Relaxed structures: P63/mmc BN(0001) on R-3 ZnTiO3(0001)

13 cells of BN(0001) on 3 of ZnTiO3(0001), with [2-750] along [10-10]; the film is strained by −2.7% and −2.7% in the plane and −1.6% along its normal. The learned potential PET-MAD placed the film on the substrate, for up to three pairs of terminations. DFT then relaxed up to 6 Å on each side of the interface, with the rest of the substrate held and the rest of the film rigid, and the same atoms of each slab alone.

The interface (78 B, 78 N, 72 O, 24 Ti and 24 Zn atoms), relaxed in r2SCAN+rVV10:
276
Lattice="0 8.7805 0 -7.6041 -4.3902 0 0 0 50.4" pbc="T T F"
Zn -5.073 -0.001 7.474
Zn -0.004 -0.001 7.474
Zn -2.538 4.39 7.474
O -6.638 -2.811 7.707
O -4.187 -1.629 7.707
O -6.926 0.046 7.706
O -1.856 0.046 7.706
O -4.103 1.579 7.707
O -6.721 2.761 7.707
O -1.652 2.761 7.707
O -4.391 4.436 7.706
O -1.569 5.969 7.707
Ti -2.537 -1.466 8.532
Ti -5.072 2.924 8.532
Ti -0.003 2.924 8.532
Ti -5.071 -2.928 9.018
Ti -2.537 1.462 9.018
Ti -0.002 5.852 9.018
O -6.029 -1.551 9.888
O -3.251 -0.058 9.887
O -5.932 1.6 9.885
O -0.863 1.6 9.885
O -3.495 2.839 9.888
O -5.785 4.333 9.887
O -0.716 4.333 9.887
O -3.397 5.991 9.885
O -0.96 7.23 9.888
Zn -5.07 -0.002 10.748
Zn -2.536 4.388 10.748
Zn -0.001 8.778 10.748
Zn -2.535 -1.464 11.466
Zn -5.07 2.926 11.466
Zn 0 2.926 11.466
O -6.752 -3.09 12.308
O -4.369 -1.389 12.308
O -6.622 0.088 12.308
O -1.553 0.088 12.308
O -4.217 1.301 12.308
O -6.904 3.002 12.308
O -1.835 3.002 12.308
O -4.087 4.478 12.308
O -1.682 5.691 12.308
Ti -5.069 -2.927 13.123
Ti -2.535 1.463 13.123
Ti 0 5.854 13.123
Ti -5.069 0 13.684
Ti 0 0 13.684
Ti -2.535 4.39 13.684
O -5.77 -1.538 14.5
O -3.387 0.163 14.5
O -6.052 1.375 14.5
O -0.982 1.375 14.5
O -3.235 2.852 14.5
O -5.922 4.553 14.5
O -0.852 4.553 14.5
O -3.517 5.766 14.5
O -0.7 7.242 14.5
Zn -2.535 -1.463 15.332
Zn -5.069 2.927 15.332
Zn 0 2.927 15.332
Zn -5.069 -2.927 16.083
Zn -2.535 1.463 16.083
Zn 0 5.854 16.083
O -6.904 -2.852 16.916
O -4.087 -1.376 16.916
O -6.752 -0.163 16.916
O -1.682 -0.163 16.916
O -4.369 1.538 16.916
O -6.622 3.015 16.916
O -1.553 3.015 16.916
O -4.217 4.227 16.916
O -1.835 5.929 16.916
Ti -5.069 0 17.731
Ti 0 0 17.731
Ti -2.535 4.39 17.731
Ti -2.535 -1.463 18.292
Ti -5.069 2.927 18.292
Ti 0 2.927 18.292
O -5.922 -1.301 19.107
O -3.517 -0.088 19.107
O -5.77 1.389 19.107
O -0.7 1.388 19.107
O -3.387 3.09 19.107
O -6.052 4.302 19.107
O -0.982 4.302 19.107
O -3.235 5.779 19.107
O -0.852 7.48 19.107
Zn -5.067 -2.926 19.943
Zn -2.535 1.464 19.94
Zn -0.001 5.852 19.941
Zn -7.602 -4.389 20.661
Zn -5.069 0.001 20.68
Zn -2.535 4.39 20.669
O -6.646 -2.843 21.533
O -4.205 -1.615 21.515
O -6.899 0.059 21.517
O -1.815 0.056 21.524
O -4.103 1.558 21.516
O -6.742 2.791 21.53
O -1.669 2.785 21.53
O -4.356 4.447 21.533
O -1.573 5.94 21.527
Ti -7.597 -1.456 22.408
Ti -2.542 -1.462 22.401
Ti -5.066 2.92 22.406
Ti -5.072 -2.923 22.865
Ti -7.601 1.465 22.86
Ti -2.531 1.46 22.857
O -6.026 -1.563 23.685
O -3.224 -0.049 23.674
O -5.949 1.62 23.682
O -0.888 1.626 23.711
O -3.496 2.803 23.704
O -0.681 4.349 23.704
O -5.748 4.35 23.718
O -3.423 6.017 23.702
O -0.966 7.193 23.709
Zn -2.536 4.388 23.984
Zn 0 8.777 23.96
Zn -5.063 0.008 24.133
N -4.94 0.069 26.342
B -3.556 -0.27 26.536
N -3.179 -1.615 26.64
B -5.917 -0.955 26.595
B -5.331 1.43 26.592
N -5.515 -2.291 26.74
N -7.27 -0.605 26.693
N -2.596 0.745 26.671
B -2.987 2.096 26.655
N -4.352 2.429 26.69
B -0.64 2.77 26.716
N -2.008 3.109 26.683
B -2.398 4.46 26.723
N -3.765 4.795 26.706
B -0.06 5.135 26.702
N -1.426 5.475 26.723
B -4.152 6.15 26.674
B -1.815 6.829 26.705
B -6.489 -3.304 26.841
B -1.234 0.41 26.789
N -0.253 1.421 26.826
N -6.686 1.754 26.755
B -7.075 3.105 26.842
B -4.743 3.779 26.754
N -0.838 7.84 26.805
N -6.102 4.122 26.885
B -3.176 -1.601 29.942
N -5.906 -0.926 29.933
N -3.566 -0.25 29.908
B -4.931 0.088 29.924
B -2.591 0.763 29.948
N -5.321 1.439 29.943
N -6.49 -3.289 30.019
B -5.516 -2.276 29.968
B -7.271 -0.588 29.963
N -1.227 0.425 29.996
B -0.251 1.438 30.003
B -6.686 1.776 29.981
N -2.981 2.114 29.95
B -4.346 2.452 29.962
N -0.641 2.789 29.983
N -7.075 3.127 30.025
B -2.006 3.127 29.97
N -4.735 3.802 30
B -6.1 4.14 30.019
N -2.396 4.478 29.967
B -3.761 4.816 29.978
N -0.057 5.153 29.973
B -1.421 5.491 29.976
N -4.151 6.166 29.956
N -1.812 6.842 29.976
B -0.837 7.855 30.003
B -6.489 -3.287 33.241
N -5.514 -2.274 33.241
N -3.174 -1.599 33.241
B -5.904 -0.923 33.241
N -7.268 -0.586 33.241
B -3.564 -0.248 33.241
N -4.929 0.09 33.241
B -1.224 0.427 33.241
N -2.589 0.765 33.241
B -5.319 1.44 33.241
N -0.249 1.44 33.241
N -6.684 1.778 33.241
B -2.979 2.116 33.241
N -4.344 2.454 33.241
B -0.639 2.791 33.241
B -7.074 3.129 33.241
N -2.004 3.129 33.241
B -4.734 3.804 33.241
N -6.099 4.142 33.241
B -2.394 4.48 33.241
N -3.759 4.818 33.241
B -0.054 5.155 33.241
N -1.419 5.493 33.241
B -4.149 6.168 33.241
B -1.809 6.844 33.241
N -0.834 7.857 33.241
N -6.489 -3.287 36.426
B -5.514 -2.274 36.426
B -3.174 -1.599 36.426
N -5.904 -0.923 36.426
B -7.268 -0.586 36.426
N -3.564 -0.248 36.426
B -4.929 0.09 36.426
N -1.224 0.427 36.426
B -2.589 0.765 36.426
N -5.319 1.44 36.426
B -0.249 1.44 36.426
B -6.684 1.778 36.426
N -2.979 2.116 36.426
B -4.344 2.454 36.426
N -0.639 2.791 36.426
N -7.074 3.129 36.426
B -2.004 3.129 36.426
N -4.734 3.804 36.426
B -6.099 4.142 36.426
N -2.394 4.48 36.426
B -3.759 4.818 36.426
N -0.054 5.155 36.426
B -1.419 5.493 36.426
N -4.149 6.168 36.426
N -1.809 6.844 36.426
B -0.834 7.857 36.426
B -6.482 -3.293 39.702
N -5.507 -2.279 39.703
N -3.167 -1.604 39.703
B -5.897 -0.929 39.702
N -7.262 -0.591 39.703
B -3.557 -0.253 39.702
N -4.922 0.085 39.703
B -1.217 0.422 39.702
N -2.582 0.76 39.703
B -5.312 1.435 39.702
N -0.242 1.435 39.703
N -6.677 1.773 39.703
B -2.972 2.111 39.702
N -4.337 2.449 39.703
B -0.632 2.786 39.702
B -7.067 3.124 39.702
N -1.997 3.124 39.703
B -4.727 3.799 39.702
N -6.092 4.137 39.703
B -2.387 4.474 39.702
N -3.752 4.812 39.703
B -0.047 5.15 39.702
N -1.412 5.488 39.703
B -4.142 6.163 39.702
B -1.802 6.838 39.702
N -0.827 7.852 39.703
N -6.503 -3.293 42.979
B -5.528 -2.279 42.983
B -3.189 -1.604 42.983
N -5.918 -0.929 42.979
B -7.283 -0.591 42.983
N -3.579 -0.253 42.979
B -4.943 0.084 42.983
N -1.239 0.422 42.979
B -2.604 0.76 42.983
N -5.333 1.435 42.979
B -0.264 1.435 42.983
B -6.698 1.773 42.983
N -2.994 2.111 42.979
B -4.359 2.449 42.983
N -0.654 2.786 42.979
N -7.088 3.124 42.979
B -2.019 3.124 42.983
N -4.748 3.799 42.979
B -6.113 4.137 42.983
N -2.409 4.475 42.979
B -3.773 4.812 42.983
N -0.069 5.15 42.979
B -1.434 5.488 42.983
N -4.163 6.163 42.979
N -1.824 6.839 42.979
B -0.849 7.852 42.983

The strained slab of P63/mmc BN(0001) alone (78 B and 78 N atoms), relaxed in r2SCAN+rVV10:
156
Lattice="0 8.7805 0 -7.6041 -4.3902 0 0 0 30.24" pbc="T T F"
B -6.485 -3.262 6.985
N -5.51 -2.249 6.98
N -3.17 -1.574 6.997
B -5.9 -0.898 6.974
N -7.265 -0.561 6.961
B -3.56 -0.223 6.995
N -4.925 0.115 6.977
B -1.22 0.453 6.994
N -2.585 0.79 6.996
B -5.315 1.466 6.981
N -0.246 1.466 6.98
N -6.68 1.804 6.97
B -2.975 2.141 6.995
N -4.34 2.479 6.99
B -0.635 2.817 6.977
B -7.07 3.154 6.985
N -2 3.154 6.985
B -4.73 3.83 6.995
N -6.095 4.167 6.987
B -2.39 4.505 6.991
N -3.755 4.843 6.997
B -0.05 5.181 6.972
N -1.415 5.518 6.981
B -4.145 6.194 6.996
B -1.805 6.869 6.994
N -0.831 7.882 6.99
N -6.487 -3.266 10.269
B -5.513 -2.253 10.269
B -3.173 -1.577 10.274
N -5.902 -0.902 10.264
B -7.267 -0.564 10.263
N -3.563 -0.226 10.273
B -4.928 0.111 10.268
N -1.223 0.449 10.272
B -2.588 0.787 10.273
N -5.318 1.462 10.267
B -0.248 1.462 10.268
B -6.682 1.8 10.266
N -2.978 2.137 10.273
B -4.343 2.475 10.272
N -0.638 2.813 10.265
N -7.073 3.151 10.269
B -2.003 3.151 10.27
N -4.733 3.826 10.274
B -6.098 4.164 10.271
N -2.393 4.502 10.272
B -3.758 4.839 10.274
N -0.053 5.177 10.262
B -1.418 5.515 10.269
N -4.148 6.19 10.274
N -1.808 6.865 10.273
B -0.833 7.878 10.271
B -6.489 -3.255 13.539
N -5.514 -2.242 13.539
N -3.175 -1.566 13.539
B -5.904 -0.891 13.539
N -7.269 -0.553 13.539
B -3.565 -0.216 13.539
N -4.93 0.122 13.539
B -1.225 0.46 13.539
N -2.59 0.798 13.539
B -5.319 1.473 13.539
N -0.25 1.473 13.539
N -6.684 1.811 13.539
B -2.98 2.148 13.539
N -4.345 2.486 13.539
B -0.64 2.824 13.539
B -7.074 3.162 13.539
N -2.005 3.162 13.539
B -4.735 3.837 13.539
N -6.099 4.175 13.539
B -2.395 4.512 13.539
N -3.76 4.85 13.539
B -0.055 5.188 13.539
N -1.42 5.526 13.539
B -4.15 6.201 13.539
B -1.81 6.876 13.539
N -0.835 7.889 13.539
N -6.489 -3.255 16.724
B -5.514 -2.242 16.724
B -3.175 -1.566 16.724
N -5.904 -0.891 16.724
B -7.269 -0.553 16.724
N -3.565 -0.216 16.724
B -4.93 0.122 16.724
N -1.225 0.46 16.724
B -2.59 0.798 16.724
N -5.319 1.473 16.724
B -0.25 1.473 16.724
B -6.684 1.811 16.724
N -2.98 2.148 16.724
B -4.345 2.486 16.724
N -0.64 2.824 16.724
N -7.074 3.162 16.724
B -2.005 3.162 16.724
N -4.735 3.837 16.724
B -6.099 4.175 16.724
N -2.395 4.512 16.724
B -3.76 4.85 16.724
N -0.055 5.188 16.724
B -1.42 5.526 16.724
N -4.15 6.201 16.724
N -1.81 6.876 16.724
B -0.835 7.889 16.724
B -6.482 -3.26 20
N -5.508 -2.247 20.001
N -3.168 -1.571 20.001
B -5.897 -0.896 20
N -7.262 -0.558 20.001
B -3.558 -0.221 20
N -4.923 0.117 20.001
B -1.218 0.454 20
N -2.583 0.792 20.001
B -5.313 1.468 20
N -0.243 1.468 20.001
N -6.678 1.806 20.001
B -2.973 2.143 20
N -4.338 2.481 20.001
B -0.633 2.818 20
B -7.067 3.156 20
N -1.998 3.156 20.001
B -4.728 3.832 20
N -6.093 4.17 20.001
B -2.388 4.507 20
N -3.753 4.845 20.001
B -0.048 5.183 20
N -1.413 5.52 20.001
B -4.143 6.196 20
B -1.803 6.871 20
N -0.828 7.884 20.001
N -6.504 -3.26 23.277
B -5.529 -2.247 23.281
B -3.189 -1.572 23.281
N -5.919 -0.896 23.277
B -7.284 -0.558 23.281
N -3.579 -0.221 23.277
B -4.944 0.117 23.281
N -1.24 0.455 23.277
B -2.604 0.793 23.281
N -5.334 1.468 23.277
B -0.265 1.468 23.281
B -6.699 1.806 23.281
N -2.994 2.143 23.277
B -4.359 2.481 23.281
N -0.655 2.819 23.277
N -7.089 3.156 23.277
B -2.019 3.156 23.281
N -4.749 3.832 23.277
B -6.114 4.17 23.281
N -2.409 4.507 23.277
B -3.774 4.845 23.281
N -0.07 5.183 23.277
B -1.435 5.52 23.281
N -4.164 6.196 23.277
N -1.825 6.871 23.277
B -0.85 7.884 23.281
